Relaxed point defects in BeCN2 (I-42d)

Each is one defect in a periodic cell, named by the atoms that it adds and removes. Nearby atoms may have rearranged, and its site needn't be the most stable one. Unless it was free, the lattice is the bulk crystal's, which may come from another functional.

One interstitial H atom (Be32C32HN64, charge +1), loosely relaxed in r2SCAN:
129
Lattice="0 -7.495 -6.9509 -7.495 0 -6.9509 7.495 0 -6.9509" pbc="T T T"
N -0.948 -6.734 -18.247
Be 1.895 -5.629 -17.338
N -2.977 -6.564 -16.514
N 0.772 -6.56 -16.514
N -0.768 -4.685 -16.512
C 0.002 -5.624 -15.636
Be -1.872 -3.744 -15.637
N -4.672 -6.39 -14.787
N -0.933 -6.394 -14.776
N 2.812 -6.391 -14.774
N -2.805 -4.854 -14.779
N 0.939 -4.853 -14.777
N -0.931 -2.641 -14.77
C -1.869 -5.624 -13.907
C 1.875 -5.622 -13.904
C 5.605 -5.619 -13.91
Be 0.004 -3.75 -13.901
Be -3.726 -3.738 -13.911
Be 3.745 -3.748 -13.903
C -1.872 -1.875 -13.903
C 1.879 -1.884 -13.903
N -4.832 -4.681 -13.053
N -6.32 -6.56 -13.016
N -2.637 -6.562 -13.037
N 1.107 -6.558 -13.038
N 4.845 -6.558 -13.036
N -1.102 -4.688 -13.04
N 2.644 -4.685 -13.035
N -2.635 -2.812 -13.036
N 1.111 -2.812 -13.035
N -1.108 -0.938 -13.027
H -6.285 -5.848 -12.25
Be -3.726 -5.626 -12.167
Be 0.003 -5.623 -12.165
Be 3.741 -5.622 -12.164
C -1.868 -3.753 -12.168
C 1.876 -3.751 -12.163
Be 0 -1.887 -12.162
Be 3.764 -1.883 -12.154
Be 7.276 -5.527 -12.075
C 1.932 -0.079 -12.139
N -4.67 -6.746 -11.292
N -0.934 -6.726 -11.297
N 2.809 -6.73 -11.3
N -6.557 -4.525 -11.304
N -2.807 -4.521 -11.299
N 0.941 -4.521 -11.297
N 4.682 -4.513 -11.297
N -4.687 -2.986 -11.305
N -0.936 -2.984 -11.298
N 2.814 -2.979 -11.295
N -2.814 -0.774 -11.3
N 0.949 -0.786 -11.299
Be -1.867 -5.623 -10.425
Be 1.877 -5.623 -10.43
Be 5.6 -5.619 -10.407
C -3.744 -3.752 -10.432
C 0.004 -3.752 -10.431
C 3.748 -3.746 -10.426
C 7.482 -3.737 -10.414
Be -1.873 -1.878 -10.429
Be 1.882 -1.89 -10.412
Be 5.625 -1.87 -10.416
C 0.008 -0.004 -10.424
N -2.969 -6.559 -9.554
N 0.774 -6.561 -9.56
N -4.512 -4.687 -9.561
N -0.763 -4.687 -9.556
N 2.984 -4.685 -9.561
N -6.725 -2.81 -9.557
N -2.98 -2.813 -9.564
N 0.768 -2.815 -9.559
N 4.52 -2.811 -9.557
N -4.516 -0.94 -9.566
N -0.762 -0.937 -9.567
N 2.987 -0.939 -9.557
C -3.745 -5.624 -8.689
C 0.006 -5.626 -8.698
C 3.761 -5.622 -8.703
Be -5.619 -3.747 -8.686
Be -1.874 -3.748 -8.693
Be 1.883 -3.736 -8.698
C -3.747 -1.875 -8.696
C 0.003 -1.874 -8.691
C 3.752 -1.875 -8.687
Be -1.869 -0.004 -8.691
Be 1.88 -0.004 -8.684
Be 5.626 -0.002 -8.683
N -0.93 -6.385 -7.81
N -2.813 -4.854 -7.825
N 0.948 -4.851 -7.825
N -4.683 -2.644 -7.824
N -0.937 -2.644 -7.827
N 2.816 -2.644 -7.822
N -6.551 -1.089 -7.805
N -2.807 -1.108 -7.829
N 0.939 -1.105 -7.825
N 4.688 -1.106 -7.82
C 1.927 -5.588 -7.019
Be 0.002 -3.737 -6.958
C -1.87 -1.871 -6.956
C 1.878 -1.87 -6.958
Be -3.729 -0.005 -6.956
Be 0.004 -0.001 -6.95
Be 3.743 -0.004 -6.952
Be 7.459 -0.006 -6.942
N -1.132 -4.663 -6.095
N -2.646 -2.803 -6.085
N 1.11 -2.811 -6.09
N -4.831 -0.956 -6.083
N -1.102 -0.938 -6.086
N 2.643 -0.94 -6.086
C -1.894 -3.727 -5.213
C 1.882 -3.735 -5.232
Be 0.003 -1.869 -5.215
Be 3.748 -1.877 -5.218
C -1.866 -0.002 -5.213
C 1.872 -0.002 -5.218
C 5.606 -0.008 -5.216
N -0.937 -2.971 -4.345
N -2.801 -0.772 -4.34
N 0.939 -0.772 -4.347
Be 1.874 -1.875 -3.48
C -3.728 -0.006 -3.463
C 0.003 0 -3.48
C 3.745 -0.003 -3.483
N -0.763 -0.933 -2.603
Be 1.88 -0.006 -1.75
C -0.001 -1.867 -1.733

One interstitial H atom (Be32C32HN64, charge -1), loosely relaxed in r2SCAN:
129
Lattice="0 -7.495 -6.9509 -7.495 0 -6.9509 7.495 0 -6.9509" pbc="T T T"
N -0.948 -6.698 -18.259
C -0.014 -7.491 -17.383
Be 1.877 -5.66 -17.388
N 0.76 -6.557 -16.506
N -2.979 -6.549 -16.513
N -0.768 -4.678 -16.508
Be -1.885 -7.49 -15.634
C -0.004 -5.618 -15.638
Be -1.871 -3.743 -15.633
N -4.707 -6.351 -14.787
N -0.945 -6.387 -14.767
N 2.813 -6.378 -14.769
N -2.815 -4.843 -14.771
N 0.934 -4.844 -14.773
N -0.932 -2.642 -14.765
Be -3.784 -7.48 -13.9
Be -0.004 -7.491 -13.904
Be 3.752 -7.487 -13.903
C -1.885 -5.615 -13.899
C 1.875 -5.611 -13.904
Be 0.004 -3.74 -13.89
C -1.86 -1.865 -13.889
N -6.521 -6.369 -13.208
N -2.653 -6.558 -13.031
N 1.104 -6.551 -13.037
N 4.854 -6.542 -13.045
N -4.874 -4.671 -13.043
N -1.112 -4.681 -13.032
N 2.64 -4.684 -13.033
N -2.642 -2.804 -13.03
N 1.111 -2.809 -13.022
N -1.095 -0.919 -13.035
H -5.911 -6.889 -12.598
C -1.873 -7.491 -12.151
C 1.871 -7.486 -12.165
C 5.624 -7.475 -12.169
Be -3.788 -5.656 -12.163
Be -0.002 -5.611 -12.161
Be 3.752 -5.613 -12.167
C -1.883 -3.747 -12.163
Be -0.003 -1.867 -12.154
C 1.88 -3.754 -12.148
Be 3.692 -1.826 -12.105
C 2.21 -0.525 -11.737
N -0.935 -6.71 -11.298
N 2.807 -6.713 -11.298
N -6.559 -4.52 -11.298
N -2.831 -4.522 -11.306
N 0.929 -4.513 -11.292
N 4.697 -4.515 -11.3
N -4.693 -2.971 -11.299
N -0.952 -2.971 -11.304
N 2.823 -3.023 -11.288
N -2.814 -0.756 -11.303
N -4.641 -6.819 -11.213
N 0.852 -0.821 -11.235
Be 1.982 -1.792 -10.49
C -0.003 -7.481 -10.425
C 3.745 -7.484 -10.428
Be -1.873 -5.604 -10.427
Be 1.869 -5.609 -10.42
Be 5.623 -5.613 -10.429
C 3.754 -3.76 -10.431
C -3.755 -3.745 -10.433
C -0.004 -3.721 -10.428
Be -1.878 -1.861 -10.431
C -3.67 -7.473 -10.342
N 0.758 -6.542 -9.56
N -4.519 -4.692 -9.571
N -0.787 -4.664 -9.577
N 2.99 -4.679 -9.563
N -6.73 -2.809 -9.56
N -2.984 -2.802 -9.571
N 0.758 -2.798 -9.566
N 4.527 -2.813 -9.553
N -4.525 -0.924 -9.562
N -0.793 -0.92 -9.554
N -2.931 -6.531 -9.514
N 3.036 -0.922 -9.483
Be -1.855 -7.482 -8.665
Be 1.864 -7.479 -8.677
C -3.739 -5.603 -8.677
C -0.017 -5.58 -8.711
C 3.74 -5.612 -8.692
Be -5.622 -3.749 -8.698
Be -1.883 -3.727 -8.693
Be 1.872 -3.701 -8.737
C -3.756 -1.868 -8.694
C -0.006 -1.866 -8.707
C 3.762 -1.87 -8.663
Be 1.881 0 -8.685
N 0.927 -4.763 -7.903
N -0.953 -6.355 -7.844
N -2.822 -4.82 -7.815
N -4.689 -2.65 -7.842
N -0.952 -2.626 -7.825
N 2.815 -2.642 -7.815
N -6.563 -1.102 -7.825
N -2.826 -1.094 -7.826
N 0.935 -1.098 -7.826
N 4.704 -1.107 -7.798
Be -0.007 -7.459 -6.98
C -1.877 -5.594 -6.962
C 1.812 -5.531 -7.029
Be -0.012 -3.716 -6.971
C -5.607 -1.877 -6.953
C 1.871 -1.868 -6.957
Be -3.754 -3.723 -6.936
Be 3.743 -3.743 -6.942
C -1.89 -1.86 -6.946
N -1.117 -4.651 -6.095
N -2.652 -2.789 -6.069
N 1.098 -2.798 -6.086
N -4.832 -0.971 -6.146
N -1.108 -0.926 -6.082
N 2.64 -0.928 -6.085
Be -0.03 -5.574 -5.241
C -1.88 -3.728 -5.221
C 1.864 -3.741 -5.219
Be -0.005 -1.865 -5.212
Be 3.745 -1.866 -5.213
N -0.934 -2.971 -4.345
N -2.77 -0.759 -4.309
N 0.934 -0.76 -4.344
C 0.002 -3.746 -3.48
Be -1.862 -1.874 -3.466
Be 1.868 -1.867 -3.472
N -0.766 -0.929 -2.601
C 0.002 -1.867 -1.733
